Relaxed structures: Fd-3m MgAl2O4(100) on I4/m Ba2CaWO6(001)

1 cell of MgAl2O4(100) on 1 of Ba2CaWO6(001), with [01-1] along [100]; the film is strained by +3.9% and +3.9% in the plane and −4.5% along its normal. The learned potential PET-MAD placed the film on the substrate, for up to three pairs of terminations. DFT then relaxed up to 6 Å on each side of the interface, with the rest of the substrate held and the rest of the film rigid, and the same atoms of each slab alone.

The interface (18 Al, 10 Ba, 5 Ca, 9 Mg, 66 O and 5 W atoms), relaxed in r2SCAN+rVV10:
113
Lattice="5.9248 0 0 0 5.9248 0 0 0 51.84" pbc="T T F"
Ca 2.965 2.96 6.716
O 1.341 1.306 6.886
O 4.62 1.337 6.895
O 1.31 4.583 6.902
O 4.59 4.616 6.903
W 0.003 0 7.104
O 0.006 0.006 8.91
Ba 2.967 0 8.881
Ba 0.004 2.962 8.878
O 2.962 2.955 9.068
O 4.269 1.552 11.032
O 1.556 1.654 11.031
W 2.962 2.96 11.004
O 4.37 4.267 11.023
O 1.655 4.366 11.026
Ca 0 5.922 11.11
O 2.962 2.962 12.952
Ba 2.962 0 13.126
Ba 0 2.962 13.126
O 0 0 13.3
W 0 0 15.222
O 1.396 1.32 15.222
O 4.605 1.396 15.222
Ca 2.962 2.962 15.222
O 1.32 4.529 15.222
O 4.529 4.605 15.222
O 0 0 17.143
Ba 2.962 0 17.317
Ba 0 2.962 17.317
O 2.962 2.962 17.491
Ca 0 0 19.413
O 1.566 1.643 19.413
O 4.282 1.566 19.413
W 2.962 2.962 19.413
O 4.359 4.282 19.413
O 1.643 4.359 19.413
O 2.974 2.969 21.34
Ba 2.967 0.004 21.509
Ba 5.923 2.951 21.539
O 5.872 5.909 21.685
Ca 2.958 2.964 23.521
O 1.353 4.546 23.542
O 1.377 1.356 23.555
O 4.562 1.383 23.593
W 0.001 5.909 23.612
O 4.531 4.582 23.672
O 0.071 0.057 25.491
Ba 2.956 5.921 25.642
Ba 5.881 2.768 25.905
O 4.353 4.306 27.102
O 1.326 4.56 27.172
O 4.609 1.074 27.393
Al 5.678 5.483 27.364
Mg 2.841 4.186 28.351
Al 4.492 1.3 29.199
O 0.073 5.84 29.181
O 0.108 2.4 29.307
O 2.939 2.487 29.345
O 2.912 5.89 29.371
Al 1.457 1.205 29.525
Mg 0.074 4.125 30.216
O 4.288 1.222 31.143
Al 3.033 2.704 31.246
Al 3.043 5.661 31.237
O 1.746 1.207 31.303
O 1.747 4.176 31.289
O 4.312 4.18 31.268
Mg 0.015 1.225 32.219
O 3.038 2.904 33.116
O 3.029 5.463 33.114
O 0.076 2.904 33.217
Al 1.553 4.184 33.165
Al 4.514 4.184 33.166
O 0.066 5.464 33.217
Mg 3.033 1.221 34.128
O 1.351 4.188 35.039
O 4.715 4.18 35.04
O 1.35 1.225 35.142
O 4.715 1.217 35.141
Al 0.071 2.702 35.091
Al 0.07 5.664 35.092
Mg 3.032 4.184 36.055
Al 1.552 1.221 37.017
Al 4.515 1.222 37.015
O 0.067 2.501 36.965
O 0.075 5.866 36.966
O 3.029 2.501 37.068
O 3.038 5.866 37.068
Mg 0.071 4.183 37.978
O 1.753 1.218 38.891
O 4.314 1.226 38.89
Al 3.032 2.702 38.942
Al 3.033 5.665 38.941
O 1.753 4.18 38.991
O 4.313 4.188 38.992
Mg 0.068 1.28 39.892
O 3.03 2.897 40.832
Al 4.521 4.205 40.849
O 0.158 5.483 40.823
O 3.02 5.466 40.802
Al 1.58 4.162 40.894
O 0.071 2.935 40.968
Mg 2.875 1.202 41.836
Al 0.135 5.742 42.615
O 4.763 4.344 42.657
O 4.647 1.091 42.787
O 1.189 1.301 42.926
Al 5.917 2.794 42.916
O 1.372 4.242 42.881
Mg 3.372 4.272 44.05
Al 4.201 1.23 44.512
O 4.761 2.828 44.621
O 3.476 5.811 45.133

The strained slab of Fd-3m MgAl2O4(100) alone (18 Al, 9 Mg and 36 O atoms), relaxed in r2SCAN+rVV10:
63
Lattice="5.9248 0 0 0 5.9248 0 0 0 32" pbc="T T F"
O 1.401 4.674 6.903
O 4.397 0.056 7.437
Al 0.064 5.399 7.53
Mg 2.948 4.559 7.969
Al 4.419 1.156 9.137
O 5.922 2.34 9.124
O 2.974 2.527 9.183
O 0.202 5.801 9.265
Al 1.478 1.288 9.443
O 2.874 5.913 9.397
Mg 0.093 4.028 10.21
O 4.282 1.226 11.085
O 1.736 1.308 11.231
Al 3.056 2.736 11.162
O 4.322 4.187 11.222
Al 3.015 5.673 11.205
O 1.752 4.178 11.253
Mg 0.014 1.224 12.164
O 3.04 2.909 13.066
Al 1.555 4.19 13.116
Al 4.517 4.189 13.117
O 3.032 5.469 13.065
O 0.079 2.909 13.168
O 0.069 5.469 13.168
Mg 3.036 1.226 14.079
Al 0.074 2.708 15.042
O 1.354 4.193 14.99
O 4.718 4.186 14.991
Al 0.073 5.669 15.042
O 1.353 1.231 15.093
O 4.718 1.223 15.091
Mg 3.035 4.189 16.006
O 0.07 2.506 16.915
O 0.078 5.872 16.917
Al 1.555 1.227 16.967
Al 4.518 1.227 16.966
O 3.032 2.507 17.018
O 3.041 5.871 17.018
Mg 0.073 4.189 17.929
O 1.756 1.223 18.842
O 4.316 1.231 18.84
Al 3.035 2.707 18.893
O 1.756 4.185 18.942
O 4.316 4.193 18.943
Al 3.036 5.67 18.892
Mg 0.071 1.285 19.843
O 3.033 2.903 20.783
Al 1.583 4.167 20.845
Al 4.524 4.21 20.8
O 0.161 5.489 20.774
O 3.023 5.471 20.753
O 0.073 2.94 20.919
Mg 2.878 1.208 21.786
O 4.766 4.349 22.608
Al 0.138 5.748 22.566
O 4.65 1.097 22.737
O 1.375 4.247 22.832
O 1.192 1.306 22.877
Al 5.92 2.799 22.867
Mg 3.375 4.277 24.001
Al 4.204 1.235 24.463
O 4.764 2.834 24.572
O 3.479 5.816 25.084

The interface (18 Al, 10 Ba, 5 Ca, 9 Mg, 66 O and 5 W atoms), relaxed in r2SCAN+rVV10:
113
Lattice="5.9248 0 0 0 5.9248 0 0 0 51.84" pbc="T T F"
O 0.256 5.586 6.57
O 2.94 3.073 6.921
Ba 5.882 3.109 6.86
Ba 2.755 5.876 6.871
Ca 5.881 0.01 8.797
O 4.087 1.411 8.774
O 1.399 1.8 8.789
W 2.94 2.955 8.835
O 4.487 4.112 8.901
O 1.785 4.493 8.955
O 2.957 2.867 10.766
Ba 2.966 0.006 10.99
Ba 0.012 2.97 10.982
O 5.916 0.013 11.127
W 0 0 13.046
O 1.396 1.32 13.046
O 4.605 1.396 13.046
Ca 2.962 2.962 13.046
O 1.32 4.529 13.046
O 4.529 4.605 13.046
O 0 0 14.968
Ba 2.962 0 15.142
Ba 0 2.962 15.142
O 2.962 2.962 15.316
Ca 0 0 17.237
O 1.566 1.643 17.237
O 4.282 1.566 17.237
W 2.962 2.962 17.237
O 4.359 4.282 17.237
O 1.643 4.359 17.237
O 2.962 2.962 19.159
Ba 2.962 0 19.333
Ba 0 2.962 19.333
O 0 0 19.507
O 1.335 4.516 21.345
O 4.525 4.562 21.313
Ca 2.949 2.943 21.397
W 5.908 5.871 21.442
O 1.359 1.312 21.522
O 4.577 1.347 21.484
O 5.893 5.694 23.355
Ba 2.933 5.899 23.446
Ba 5.846 2.929 23.461
O 3.155 3.313 23.659
O 4.3 1.536 25.144
O 1.56 1.641 25.14
W 2.878 2.833 25.442
O 1.886 4.348 25.75
Ca 5.883 5.91 25.793
O 4.661 3.941 26.207
O 3.099 2.211 27.349
Al 4.795 2.668 27.414
O 0.028 1.435 27.623
Mg 1.688 1.64 28.452
O 4.749 3.346 29.201
O 1.73 3.363 29.518
O 1.781 5.837 29.498
Al 0.232 4.628 29.609
Al 3.274 4.586 29.568
O 4.694 5.716 29.561
Mg 4.766 1.588 30.253
Al 1.789 0.16 31.396
O 0.49 1.625 31.415
O 3.072 1.629 31.409
Al 1.768 3.091 31.396
O 3.033 4.548 31.393
O 0.501 4.578 31.411
Mg 4.726 4.601 32.377
O 1.782 0.35 33.262
Al 0.296 1.63 33.312
Al 3.259 1.63 33.313
O 1.773 2.909 33.261
O 4.744 0.349 33.364
O 4.735 2.91 33.364
Mg 1.777 4.592 34.274
Al 4.74 0.148 35.238
O 0.095 1.634 35.186
O 3.459 1.626 35.187
Al 4.739 3.11 35.238
O 0.094 4.596 35.289
O 3.459 4.588 35.288
Mg 1.776 1.629 36.202
O 4.744 3.312 37.113
O 4.736 5.872 37.111
O 1.782 3.312 37.214
Al 0.296 4.592 37.163
Al 3.259 4.592 37.162
O 1.773 5.872 37.214
Mg 4.739 1.629 38.125
O 0.497 4.589 39.038
O 3.058 4.596 39.036
Al 1.776 0.148 39.089
O 0.497 1.626 39.138
O 3.057 1.634 39.139
Al 1.777 3.111 39.088
Mg 4.736 4.651 40.039
O 1.764 2.912 40.949
O 1.774 0.343 40.979
Al 0.324 1.608 41.041
Al 3.265 1.651 40.996
O 4.827 2.929 40.97
O 4.739 0.381 41.115
Mg 1.619 4.573 41.982
O 3.507 1.79 42.804
Al 4.804 3.188 42.761
O 3.392 4.462 42.933
O 0.116 1.688 43.028
Al 4.661 0.24 43.063
O 5.858 4.671 43.073
Mg 2.116 1.718 44.197
Al 2.945 4.6 44.659
O 3.505 0.274 44.768
O 2.22 3.257 45.28
